Relaxed structures: I4mm BaSrTi2O6(100) [perovskite (110)] on Pna21 BiInO3(100)

1 cell of BaSrTi2O6(100) on 1 of BiInO3(100), with [010] along [010]; the film is strained by +5.0% and +0.7% in the plane and −1.3% along its normal. The learned potential PET-MAD placed the film on the substrate, for up to three pairs of terminations. DFT then relaxed up to 6 Å on each side of the interface, with the rest of the substrate held and the rest of the film rigid, and the same atoms of each slab alone.

The interface (7 Ba, 14 Bi, 14 In, 84 O, 7 Sr and 14 Ti atoms), relaxed in r2SCAN+rVV10:
140
Lattice="5.6183 0 0 0 8.3225 0 0 0 53.76" pbc="T T F"
O 3.833 5.842 7.208
O 3.938 1.858 7.279
Bi 3.04 0.002 7.739
O 0.732 3.949 7.906
In 5.562 5.933 8.33
In 0.024 2.031 8.401
Bi 2.853 4.308 8.397
O 4.978 8.033 8.593
O 1.873 6.187 9.172
O 1.795 1.15 9.294
O 4.517 5.354 10.093
O 4.769 1.953 10.354
O 2.126 3.852 10.893
Bi 5.581 8.252 10.904
In 2.781 1.85 11.169
In 2.779 5.98 11.209
O 3.441 8.021 11.488
Bi 5.614 4.11 11.619
O 0.9 6.107 12.212
O 1.094 1.204 12.447
O 3.903 5.366 12.975
O 3.706 1.941 13.223
O 0.643 3.872 13.926
Bi 2.816 8.309 13.853
In 0.002 1.855 14.205
In 5.616 6.017 14.203
O 4.975 8.034 14.482
Bi 2.802 4.148 14.555
O 1.912 6.102 15.185
O 1.715 1.204 15.433
O 4.524 5.366 15.961
O 4.721 1.941 16.209
Bi 5.611 8.309 16.839
O 2.166 3.872 16.912
In 2.807 1.855 17.191
In 2.811 6.017 17.189
Bi 0.007 4.148 17.54
O 3.452 8.034 17.468
O 0.897 6.102 18.17
O 1.094 1.204 18.419
O 3.903 5.366 18.947
O 3.706 1.941 19.195
Bi 2.816 8.309 19.825
O 0.643 3.872 19.898
In 0.002 1.855 20.177
In 5.616 6.017 20.175
Bi 2.802 4.148 20.526
O 4.975 8.034 20.453
O 1.912 6.102 21.156
O 1.715 1.204 21.404
O 4.524 5.366 21.933
O 4.702 1.912 22.165
Bi 5.608 0.01 22.832
O 2.186 3.892 22.845
In 2.79 1.887 23.116
In 2.826 6.004 23.175
Bi 5.607 4.193 23.52
O 3.427 8.048 23.565
O 0.934 6.111 24.148
O 1.099 1.255 24.341
O 3.976 5.3 24.844
O 3.675 2.014 25.104
Bi 2.91 0.054 25.804
O 0.634 3.905 25.968
In 0.031 1.857 26.099
In 0.001 6.036 26.098
O 5.029 8.107 26.227
Bi 2.882 3.805 26.521
O 1.795 1.688 27.335
O 1.669 6.246 27.46
O 4.354 2.254 27.771
O 4.362 5.68 27.771
O 2.584 4.051 28.918
Ti 2.851 5.93 28.886
Ba 0.101 8.035 28.92
Ti 2.917 1.685 29.023
O 3.005 8.191 29.049
Sr 0.036 3.912 29.101
O 1.424 1.873 30.235
O 1.431 6.122 30.319
O 4.258 1.963 30.387
O 4.242 6.031 30.4
Ti 0.048 1.713 31.727
Ba 2.857 3.898 31.702
O 0.087 4.059 31.731
Ti 0.044 5.894 31.703
Sr 2.873 7.899 31.713
O 0.023 8.221 31.697
O 1.483 1.908 33.056
O 4.317 1.94 33.111
O 1.501 6.107 33.065
O 4.285 6.086 33.099
Ti 2.871 1.715 34.455
Sr 0.063 3.789 34.454
O 2.874 4.067 34.453
Ti 2.871 5.878 34.455
Ba 0.064 8.031 34.453
O 2.877 8.227 34.453
O 1.462 1.923 35.819
O 4.292 1.926 35.818
O 1.482 6.088 35.839
O 4.272 6.083 35.838
Ti 0.062 1.717 37.208
Ba 2.873 3.87 37.206
O 0.068 4.066 37.207
Ti 0.062 5.877 37.208
Sr 2.872 7.95 37.207
O 0.065 8.228 37.206
O 1.463 1.922 38.591
O 4.292 1.927 38.592
O 1.483 6.087 38.571
O 4.271 6.084 38.572
Ti 2.871 1.715 39.961
Sr 0.063 3.789 39.96
O 2.874 4.067 39.959
Ti 2.871 5.878 39.961
Ba 0.064 8.031 39.959
O 2.877 8.227 39.96
O 1.462 1.923 41.325
O 4.292 1.926 41.324
O 1.482 6.088 41.345
O 4.272 6.083 41.344
Ti 0.019 1.7 42.728
Ba 2.909 3.873 42.67
O 0.1 4.07 42.709
Ti 0.117 5.89 42.719
Sr 2.844 7.955 42.72
O 0.017 8.21 42.744
O 1.619 1.824 43.886
O 4.158 6.06 43.915
O 4.514 1.985 44.273
O 1.287 6.079 44.252
Ti 2.652 1.758 45.359
Sr 0.15 3.898 45.44
O 2.846 4.018 45.394
Ti 3.138 5.859 45.389
O 2.921 8.208 45.414
Ba 0.046 8.071 45.648
O 1.371 1.957 46.536
O 4.432 5.927 46.563

The strained slab of I4mm BaSrTi2O6(100) [perovskite (110)] alone (7 Ba, 42 O, 7 Sr and 14 Ti atoms), relaxed in r2SCAN+rVV10:
70
Lattice="5.6183 0 0 0 8.3225 0 0 0 32" pbc="T T F"
O 4.36 1.97 6.695
O 1.3 5.933 6.668
Ba 0.066 8.086 7.56
Sr 5.587 3.917 7.75
O 2.895 4.029 7.822
Ti 2.605 5.882 7.825
O 2.828 8.2 7.796
Ti 3.072 1.76 7.859
O 1.201 1.983 8.895
O 4.485 6.074 8.925
O 1.612 6.073 9.322
O 4.088 1.807 9.351
O 0.114 8.209 10.442
Ti 0.103 1.703 10.469
Ba 2.837 3.892 10.524
O 0.022 4.066 10.484
Ti 0.002 5.894 10.474
Sr 2.888 7.984 10.495
O 1.504 1.904 11.795
O 4.22 6.123 11.777
O 4.336 1.927 11.936
O 1.439 6.063 11.92
Ti 2.874 1.718 13.234
Sr 0.066 3.792 13.233
O 2.877 4.069 13.232
Ti 2.873 5.881 13.233
Ba 0.067 8.034 13.232
O 2.88 8.229 13.232
O 1.465 1.926 14.598
O 4.295 1.928 14.597
O 1.485 6.09 14.617
O 4.275 6.085 14.617
Ti 0.064 1.72 15.986
Ba 2.876 3.872 15.985
O 0.071 4.068 15.986
Ti 0.065 5.879 15.987
Sr 2.875 7.953 15.986
O 0.068 8.231 15.985
O 1.465 1.924 17.37
O 4.294 1.929 17.37
O 1.485 6.089 17.35
O 4.274 6.087 17.351
Ti 2.874 1.718 18.74
Sr 0.066 3.792 18.739
O 2.877 4.069 18.738
Ti 2.873 5.881 18.739
Ba 0.067 8.034 18.738
O 2.88 8.229 18.739
O 1.465 1.926 20.104
O 4.295 1.928 20.103
O 1.485 6.09 20.123
O 4.275 6.085 20.123
Ba 2.912 3.876 21.449
Ti 0.022 1.702 21.507
O 0.103 4.073 21.488
Ti 0.12 5.893 21.498
Sr 2.847 7.957 21.499
O 0.019 8.212 21.523
O 1.621 1.826 22.665
O 4.161 6.063 22.694
O 1.29 6.081 23.031
O 4.517 1.988 23.052
Ti 2.655 1.761 24.138
Sr 0.153 3.9 24.219
O 2.849 4.02 24.173
Ti 3.141 5.861 24.167
O 2.924 8.21 24.193
Ba 0.049 8.074 24.427
O 1.373 1.959 25.315
O 4.435 5.929 25.342
